Relaxed surfaces of Cu2HgSnS4 (I-42m)

Miller indices refer to the conventional cell with roughly a = 5.6 Å, c = 11.1 Å. A slab's termination, or an adsorbate's site, needn't be the most stable one. Unless it was free, the lattice is the bulk crystal's, which may come from another functional.

A (001) slab (4 Cu, 2 Hg, 8 S and 2 Sn atoms), relaxed in r2SCAN:
16
Lattice="5.5868 0 0 0 5.5868 0 0 0 25.214" pbc="T T F"
Cu 0 2.793 8.219
S 1.581 1.381 8.306
S 4.006 4.205 8.306
Hg 0 0 9.825
Sn 2.793 2.793 9.887
S 4.137 1.442 11.417
S 1.449 4.145 11.417
Cu 2.793 0 12.622
Cu 0 2.793 12.592
S 1.344 1.352 13.796
S 4.243 4.235 13.796
Sn 0 0 15.327
Hg 2.793 2.793 15.389
S 4.374 1.412 16.908
S 1.213 4.175 16.908
Cu 2.793 0 16.995

A (001) slab with Hg2 beyond the crystal's formula (4 Cu, 4 Hg, 8 S and 2 Sn atoms), relaxed in r2SCAN:
18
Lattice="5.5868 0 0 0 5.5868 0 0 0 30.6809" pbc="T T F"
Hg 0 0 7.853
Cu 2.793 0 10.914
S 1.218 1.419 11.041
S 4.369 4.168 11.041
Sn 0 0 12.615
Hg 2.793 2.793 12.569
S 4.245 1.347 14.151
S 1.342 4.24 14.151
Cu 2.793 0 15.329
Cu 0 2.793 15.352
S 1.452 1.446 16.53
S 4.135 4.141 16.53
Hg 0 0 18.112
Sn 2.793 2.793 18.066
S 4.012 1.374 19.64
S 1.575 4.212 19.64
Cu 0 2.793 19.767
Hg 2.793 2.793 22.828

A (001) slab with HgS2Sn beyond the crystal's formula (10 Cu, 6 Hg, 22 S and 6 Sn atoms), relaxed in r2SCAN:
44
Lattice="5.5868 0 0 0 11.1736 0 0 0 30.6809" pbc="T T F"
S 1.461 4.102 8.341
Cu 2.791 11.024 8.326
S 4.202 1.445 8.359
S 1.449 9.383 8.403
Sn 2.791 2.775 9.799
Sn 3.094 8 9.768
Hg 0.079 10.97 9.817
Hg 0.389 5.336 10.13
S 1.407 1.471 11.383
S 4.052 4.16 11.418
S 4.062 9.723 11.425
S 1.394 7.13 11.509
Cu 2.747 0.026 12.538
Cu 5.529 2.795 12.549
Cu 2.709 5.615 12.61
Cu 5.495 8.453 12.617
S 4.206 1.348 13.78
S 1.293 4.216 13.809
S 4.204 6.923 13.813
S 1.324 9.855 13.804
Sn 5.548 0.016 15.335
Hg 2.777 2.793 15.34
Sn 5.548 5.571 15.346
Hg 2.741 8.38 15.34
S 1.293 1.371 16.872
S 4.206 4.239 16.901
S 1.324 6.905 16.877
S 4.204 9.838 16.868
Cu 5.529 2.792 18.132
Cu 2.747 5.561 18.143
Cu 5.495 8.308 18.064
Cu 2.709 11.146 18.071
S 1.394 9.63 19.172
S 4.052 1.426 19.263
S 1.407 4.116 19.298
S 4.062 7.037 19.256
Hg 0.389 0.251 20.551
Sn 2.791 2.812 20.882
Hg 0.079 5.79 20.864
Sn 3.094 8.76 20.913
S 1.461 1.485 22.34
S 4.202 4.142 22.322
S 1.449 7.378 22.278
Cu 2.791 5.736 22.355

A (001) slab with HgS4Sn beyond the crystal's formula (6 Cu, 4 Hg, 16 S and 4 Sn atoms), relaxed in r2SCAN:
30
Lattice="5.5868 0 0 0 11.1736 0 0 0 25.214" pbc="T T F"
S 1.507 4.011 8.321
S 4.095 7.168 8.344
Cu 2.791 11.159 8.336
S 4.185 1.585 8.394
S 1.391 9.566 8.416
Hg 5.586 5.575 9.364
Hg 0.008 0.012 9.808
Sn 2.778 2.864 9.932
Sn 2.812 8.304 9.953
S 4.2 4.195 11.396
S 1.398 6.952 11.41
S 1.438 1.459 11.456
S 4.144 9.736 11.466
Cu 2.813 0.031 12.639
Cu 5.573 2.83 12.636
Cu 2.78 5.55 12.578
Cu 0.019 8.349 12.575
S 1.35 9.818 13.748
S 4.191 1.428 13.804
S 1.406 4.185 13.818
S 4.232 6.921 13.758
Sn 0.019 0.076 15.261
Sn 5.572 5.516 15.282
Hg 2.801 8.369 15.406
Hg 2.793 2.806 15.85
S 1.391 6.795 16.82
S 4.184 9.987 16.798
S 1.301 1.212 16.87
S 4.3 4.369 16.892
Cu 5.585 8.395 16.878

A (101) slab (12 Cu, 6 Hg, 24 S and 6 Sn atoms), relaxed in r2SCAN+rVV10 with the first 22 atoms held:
48
Lattice="6.7116 0 0 -2.1031 10.1234 0 0 0 29.1354" pbc="T T F"
S 1.248 3.956 11.507
S 3.552 9.017 11.507
Hg 4.407 1.049 12.092
Hg 0 6.111 12.092
S 1.963 0.575 12.677
S 4.267 5.637 12.677
Cu 1.052 2.577 13.33
Cu 3.356 7.638 13.33
S 5.655 2.068 14.079
S 1.248 7.13 14.079
Sn 4.407 4.104 14.568
Sn 0 9.166 14.568
S 2.052 3.708 15.057
S 4.356 8.77 15.057
Cu 5.459 0.57 15.806
Cu 1.052 5.632 15.806
S 5.655 5.005 16.459
S 1.248 10.066 16.459
Hg 2.103 2.098 17.044
Hg 4.407 7.16 17.044
S 6.37 1.624 17.629
S 1.963 6.685 17.629
S 0.021 4.745 7.666
S 2.093 9.406 7.659
Hg 6.338 0.1 8.099
Cu 3.634 1.09 8.834
S 3.388 5.936 8.93
Cu -1.148 6.185 8.897
S 1.397 1.193 9.157
Sn 0.057 3.333 9.492
Sn 2.27 7.885 9.693
S 4.449 2.69 10.116
S -0.138 7.765 10.114
Cu 3.34 4.644 10.794
Cu -1.087 9.721 10.84
Cu 5.602 3.668 18.329
Cu 1.093 8.705 18.318
S 3.42 3.156 18.952
S -1.055 8.215 19.043
Sn 1.968 5.042 19.467
Sn 6.649 0.251 19.622
S 2.062 10.043 19.996
S -0.235 4.567 20.215
Cu 5.191 6.369 20.192
Cu 2.646 1.611 20.308
Hg 2.477 7.994 21.045
S 3.337 5.853 21.402
S 0.945 1.087 21.552

A (211) slab (10 Cu, 5 Hg, 20 S and 5 Sn atoms), relaxed in r2SCAN+rVV10 with the first 16 atoms held:
40
Lattice="6.7116 0 0 -0.2011 10.3376 0 0 0 27.2818" pbc="T T F"
S 2.154 8.259 11.416
Sn 6.511 8.842 11.656
S 0.855 4.283 11.989
Cu 5.459 5.146 12.262
S 0.14 0.755 12.582
Hg 4.407 1.451 12.868
S 5.263 7.288 13.061
Cu 3.155 8.094 13.474
S 4.458 3.816 13.841
Sn 2.103 4.398 14.08
S 2.959 10.177 14.414
Cu 1.052 0.703 14.686
S 2.243 6.649 15.006
Hg 6.511 7.346 15.293
S 0.855 2.845 15.485
Cu 5.459 3.65 15.899
S 3.161 3.034 7.146
Cu 1.296 3.726 8.025
S 0.545 5.767 8.082
S -0.023 2.223 8.973
Sn 4.409 3.015 9.133
Cu 5.664 6.661 9.22
S 5.354 8.852 9.541
Hg 1.903 5.993 10.117
S 4.353 5.212 10.292
Cu 3.496 9.702 10.394
S 3.144 1.493 10.648
Cu 0.936 2.205 10.997
S -0.183 9.749 16.298
Sn 4.371 0.081 16.479
S 5.379 5.755 16.9
Cu 3.19 6.49 17.111
Hg 2.399 3.391 17.416
S 4.626 2.22 17.515
S 2.83 8.792 17.818
Cu 0.594 8.852 18.172
S 2.236 5.345 18.836
Sn 6.441 5.302 19.232
Hg 4.627 8.306 19.248
S 0.035 7.835 20.06

A (213) slab (12 Cu, 6 Hg, 24 S and 6 Sn atoms), relaxed in r2SCAN+rVV10 with the first 18 atoms held:
48
Lattice="6.7116 0 0 2.3042 12.2205 0 0 0 26.4116" pbc="T T F"
S 5.655 0.758 11.068
Cu 1.052 4.864 11.242
S 1.963 2.769 11.456
Sn 4.407 6.762 11.755
S 5.655 4.702 12.133
Cu 7.763 8.66 12.268
S 2.052 6.598 12.363
Hg 4.407 10.558 12.78
S 5.655 8.351 13.119
Cu 5.459 0.236 13.293
S 1.963 10.362 13.507
Sn 2.103 2.134 13.806
S 3.351 0.075 14.184
Cu 5.459 4.033 14.319
S 6.46 1.97 14.414
Hg 2.103 5.931 14.831
S 3.351 3.724 15.17
Cu 5.459 7.829 15.344
Sn 6.808 3.744 7.063
S 6.874 12.156 7.291
Cu 3.296 1.67 7.729
S 1.107 1.666 7.953
S 4.384 3.61 8.125
Cu 3.361 5.445 8.745
S 1.163 5.206 8.974
Hg 6.878 7.386 9.168
S 4.279 7.407 9.368
Sn 6.729 11.523 9.532
Cu 3.423 9.426 9.8
Cu 0.97 1.205 10.117
S 7.922 9.41 10.083
S 4.398 11.326 10.316
Hg 4.447 2.993 10.586
S 6.369 5.735 15.592
Sn 2.167 9.824 15.857
S 3.349 7.687 16.259
S 6.407 9.737 16.357
Cu 5.342 11.829 16.409
Hg 6.216 1.25 17.04
S 3.301 11.354 17.26
Cu 3.182 3.156 17.429
S 3.925 1.087 17.774
Sn 6.398 4.843 17.907
Cu 2.859 6.444 18.037
Hg 6.831 8.255 18.126
S 1.041 2.923 18.204
S 4.146 4.788 18.709
S 7.705 6.462 19.325

A (323) slab (16 Cu, 8 Hg, 32 S and 8 Sn atoms), relaxed in r2SCAN+rVV10 with the first 25 atoms held:
64
Lattice="10.3395 0 0 -4.2261 11.4626 0 0 0 26.224" pbc="T T F"
Sn 8.844 0.798 11.043
S 3.99 9.919 11.305
Cu 5.17 2.024 11.398
S 0.04 11.385 11.574
Hg 1.496 3.25 11.753
S 0.752 0.814 11.987
S 7.315 2.344 12.146
Cu 8.161 4.476 12.108
Sn 4.487 5.702 12.463
S 3.859 3.361 12.724
Cu 0.813 6.928 12.818
S -0.091 4.827 12.993
Hg -2.861 8.154 13.172
S 6.735 5.718 13.406
Cu 3.805 9.38 13.527
S 2.958 7.248 13.565
Sn 0.131 10.606 13.882
S -0.497 8.265 14.144
Cu 0.683 0.369 14.237
S 5.892 9.731 14.413
Hg 7.348 1.595 14.592
S 2.378 10.622 14.826
Cu 3.674 2.821 14.947
S 2.828 0.689 14.985
Sn 0 4.048 15.301
S -1.299 8.053 7.231
Sn 3.023 2.429 7.63
Cu -0.596 10.075 7.73
S 1.505 10.67 7.679
S 2.255 0.188 8.426
Cu 6.68 0.98 8.434
S 8.837 1.461 8.722
S 5.162 2.434 9.156
Cu -0.558 3.407 9.162
S 1.59 3.92 9.251
Hg 6.085 4.65 9.398
Sn -1.274 7.432 9.479
Cu 2.276 5.936 9.836
S 8.458 5.066 9.886
Hg 1.716 9.912 10.024
S 4.45 6.484 10.094
Cu 5.442 8.432 10.543
S 0.904 7.497 10.609
Cu -2.028 11.209 10.588
S -2.771 8.944 10.727
S 9.714 1.676 15.603
Cu 6.525 5.226 15.651
S 5.75 3.095 15.878
S 2.223 4.083 16.201
S -1.553 5.71 16.311
Hg 2.763 6.61 16.272
Cu -0.702 7.891 16.421
Sn 5.815 8.913 16.729
S 5.243 6.58 16.923
Cu 2.283 10.129 17.11
Hg -1.101 10.927 17.267
S 1.272 8.149 17.401
Cu 8.772 1.028 17.52
S -2.317 8.87 17.732
Hg 8.33 4.181 18.05
S 4.361 10.338 18.003
S 5.182 0.008 18.416
Sn 5.32 2.496 18.366
S 7.817 2.222 19.171

A (111) slab (12 Cu, 6 Hg, 24 S and 6 Sn atoms), relaxed in r2SCAN+rVV10 with the first 19 atoms held:
48
Lattice="7.8651 0 0 -3.9326 11.5666 0 0 0 24.9231" pbc="T T F"
S 3.933 2.972 10.386
Hg 0 10.23 10.838
Sn 3.933 10.23 10.838
S 1.89 0.111 11.362
S 5.975 0.111 11.362
Cu -1.966 7.004 11.763
Cu 1.966 7.004 11.763
S 3.933 8.139 12.092
S 0 8.087 12.236
Hg 0 3.778 12.687
Sn 3.933 3.778 12.687
S 2.042 5.226 13.211
S 5.823 5.226 13.211
Cu 1.966 0.552 13.612
Cu 5.899 0.552 13.612
S 3.933 1.687 13.941
S 0 1.635 14.085
Sn 0 8.893 14.537
Hg 3.933 8.893 14.537
Sn 0 11.444 6.635
Hg 0 0.906 7.519
S 2.268 1.501 7.672
S 5.597 1.501 7.672
Sn 0 4.94 8.45
S 0 9.526 8.362
S 3.933 9.595 8.488
Cu -1.964 8.562 8.683
Cu 1.964 8.562 8.683
Hg 3.933 5.374 9.51
S -1.771 6.509 9.524
S 1.771 6.509 9.524
Cu 1.948 1.911 9.905
Cu 5.917 1.911 9.905
S 0 3.105 10.233
S -1.91 10.364 14.992
S 1.91 10.364 14.992
Cu 1.998 5.815 15.452
Cu 5.867 5.815 15.452
S 3.933 6.823 15.897
S 0 6.885 15.851
Sn 0 2.56 16.384
Hg 3.933 2.366 16.675
S 1.924 3.928 16.798
S 5.941 3.928 16.798
Cu -1.937 11.374 16.972
Cu 1.937 11.374 16.972
S 0 0.471 17.631
S 3.933 0.161 17.837

A (102) slab (12 Cu, 6 Hg, 24 S and 6 Sn atoms), relaxed in r2SCAN+rVV10:
48
Lattice="5.5615 0 0 0 15.5577 0 0 0 24.3338" pbc="T T F"
S 1.145 5.834 7.006
Sn 5.351 7.988 7.102
S 1.508 2.328 7.192
S 1.318 13.414 7.328
S 1.507 9.726 7.43
Hg 0.558 0.201 7.63
Cu 0.242 4.012 7.841
Cu 0.334 11.504 7.973
Hg 2.655 6.034 8.928
Cu 2.661 1.904 9.085
S 4.076 3.739 9.2
S 4.047 11.468 9.179
S 4.051 0.08 9.343
Cu 2.745 9.56 9.304
Sn 2.777 13.559 9.253
S 4.263 7.88 9.409
S 1.278 1.781 10.995
Sn 5.52 3.838 11.149
Cu 5.485 15.476 11.138
S 1.389 9.466 11.154
S 1.35 5.828 11.278
Cu 5.542 7.651 11.275
Hg 5.557 11.616 11.283
S 1.416 13.721 11.298
S 4.196 15.232 13.036
Hg 2.776 1.78 13.051
Cu 2.761 5.746 13.059
S 4.131 7.568 13.055
S 4.17 3.93 13.18
Sn 2.74 9.558 13.184
Cu 2.704 13.477 13.196
S 4.058 11.615 13.339
S 1.482 5.516 14.924
Cu 5.526 3.836 15.029
S 1.27 13.316 14.991
S 1.295 9.657 15.134
Sn 5.558 15.395 15.081
S 1.266 1.928 15.155
Cu 5.442 11.493 15.248
Hg 5.436 7.362 15.406
Cu 3.115 1.892 16.36
Cu 3.023 9.384 16.493
Hg 3.339 13.195 16.704
S 4.288 3.67 16.903
S 4.099 15.54 17.006
S 4.289 11.068 17.142
Sn 2.571 5.408 17.232
S 3.926 7.562 17.327

A (101) slab (12 Cu, 6 Hg, 24 S and 6 Sn atoms), relaxed in r2SCAN+rVV10:
48
Lattice="5.5615 0 0 0 12.2169 0 0 0 29.1354" pbc="T T F"
S 4.207 4.195 7.614
S 1.606 10.176 7.761
Hg 0.029 11.881 8.118
Cu 2.924 3.011 8.873
S 1.52 6.704 8.925
Cu 0.444 8.631 8.95
S 3.826 0.887 9.1
Sn 5.502 4.963 9.414
Sn 2.824 10.9 9.819
S 1.164 2.912 10.168
S 4.177 8.892 10.159
Cu 2.768 7.137 10.753
Cu 5.391 1.158 10.853
S 4.314 5.624 11.487
S 1.286 11.721 11.522
Hg 2.762 3.721 11.97
Hg 5.559 9.571 12.273
S 4.105 1.579 12.701
S 1.522 7.624 12.654
Cu 0.063 5.985 13.325
Cu 2.652 12.134 13.325
S 1.389 4.281 14.088
S 4.002 10.417 14.061
Sn 5.54 2.348 14.517
Sn 2.759 8.382 14.618
S 4.17 6.449 15.048
S 1.221 0.313 15.075
Cu 2.844 4.745 15.811
Cu 5.432 10.813 15.811
S 1.324 9.151 16.434
S 4.303 3.106 16.482
Hg 2.778 1.16 16.862
Hg 5.542 7.009 17.166
S 1.534 5.106 17.648
S 4.066 11.226 17.613
Cu 2.61 9.572 18.282
Cu 5.548 3.593 18.382
S 1.397 1.838 18.976
S 3.945 7.818 18.968
Sn 0.043 12.047 19.317
Sn 2.722 5.767 19.722
S 1.045 9.843 20.035
Cu 3.224 2.099 20.186
S 4.301 4.026 20.21
Cu 0.143 7.719 20.262
Hg 2.81 11.066 21.017
S 4.387 0.554 21.374
S 1.426 6.535 21.521

A (111) slab (12 Cu, 6 Hg, 24 S and 6 Sn atoms), relaxed in r2SCAN+rVV10 with the first 20 atoms held:
48
Lattice="7.8651 0 0 -3.9326 11.5666 0 0 0 24.9738" pbc="T T F"
S -1.89 6.563 10.437
S 1.89 6.563 10.437
Cu 1.966 1.889 10.838
Cu 5.899 1.889 10.838
S 0 3.024 11.168
S 3.933 2.972 11.311
Hg 0 10.23 11.763
Sn 3.933 10.23 11.763
S 1.89 0.111 12.286
S 5.975 0.111 12.286
Cu -1.966 7.004 12.687
Cu 1.966 7.004 12.687
S 3.933 8.139 13.017
S 0 8.087 13.16
Hg 0 3.778 13.612
Sn 3.933 3.778 13.612
S 2.042 5.226 14.135
S 5.823 5.226 14.135
Cu 1.966 0.552 14.537
Cu 5.899 0.552 14.537
S 3.933 4.405 7.241
Sn 0 11.524 7.426
S 0 4.411 7.561
Cu 2.019 3.499 7.708
Cu 5.846 3.499 7.708
Hg 0 0.376 8.559
S 2.172 1.449 8.587
S 5.693 1.449 8.587
S 0 9.658 9.205
S 3.933 9.49 9.38
Cu -1.893 8.574 9.522
Cu 1.893 8.574 9.522
Hg 3.933 5.102 9.625
Sn 0 5.12 9.859
S 3.933 1.711 14.918
S 0 1.643 14.982
Sn 0 8.902 15.492
Hg 3.933 8.745 15.765
S -1.913 10.311 15.917
S 1.913 10.311 15.917
Cu -1.948 5.81 16.398
Cu 1.948 5.81 16.398
S 0 6.886 16.817
S 3.933 6.633 16.998
Hg 3.933 3.151 17.198
Sn 0 2.246 17.421
S 1.747 3.963 17.78
S 6.118 3.963 17.78

A (321) slab (14 Cu, 7 Hg, 28 S and 7 Sn atoms), relaxed in r2SCAN+rVV10 with the first 24 atoms held:
56
Lattice="6.7116 0 0 1.9021 16.412 0 0 0 26.258" pbc="T T F"
Cu 1.052 2.623 11.1
S 6.651 11.645 11.302
Hg 4.206 12.376 11.482
S 0.855 4.823 11.722
Cu 5.459 5.717 11.864
S 4.257 14.859 12.095
Sn 1.902 15.47 12.246
S 5.263 7.953 12.337
Cu 3.155 8.811 12.627
S 6.852 1.421 12.829
Hg 4.407 2.152 13.009
S 2.959 11.011 13.249
Cu 7.562 11.905 13.391
S 4.458 4.634 13.622
Sn 2.103 5.246 13.773
S 7.366 14.141 13.864
Cu 5.258 14.999 14.155
S 2.243 7.608 14.356
Hg 6.511 8.34 14.536
S 3.16 0.786 14.776
Cu 1.052 1.68 14.918
S 6.561 10.822 15.149
Sn 4.206 11.433 15.3
S 0.855 3.917 15.392
S 3.228 2.841 7.087
S 7.269 5.636 7.587
Cu 1.348 3.618 7.852
Cu 5.682 6.667 8.608
S 5.292 8.861 8.626
S 6.756 2.32 9.081
Sn 4.466 3.091 9.068
S 2.998 11.958 9.295
Cu 3.456 9.85 9.414
Hg 1.909 6.108 9.578
S 4.367 5.426 9.905
Cu 7.983 12.982 10.1
S 7.489 15.147 10.136
S 2.122 8.513 10.605
Sn 6.506 9.269 10.662
S 3.189 1.826 10.784
Cu 5.614 16.085 10.839
Cu 5.465 4.776 15.701
Hg 2.25 14.923 15.74
S 4.435 13.743 15.936
S 5.339 6.992 16.341
Cu 3.163 7.733 16.456
S 6.733 0.697 16.697
S 2.828 10.095 16.875
Sn 4.23 0.952 17.101
Cu 7.292 10.192 17.154
Hg 2.605 4.608 17.296
S 4.697 3.419 17.367
S 2.152 6.793 18.253
Hg 4.629 9.817 18.359
Sn 6.392 6.797 18.707
S 6.762 9.441 19.171
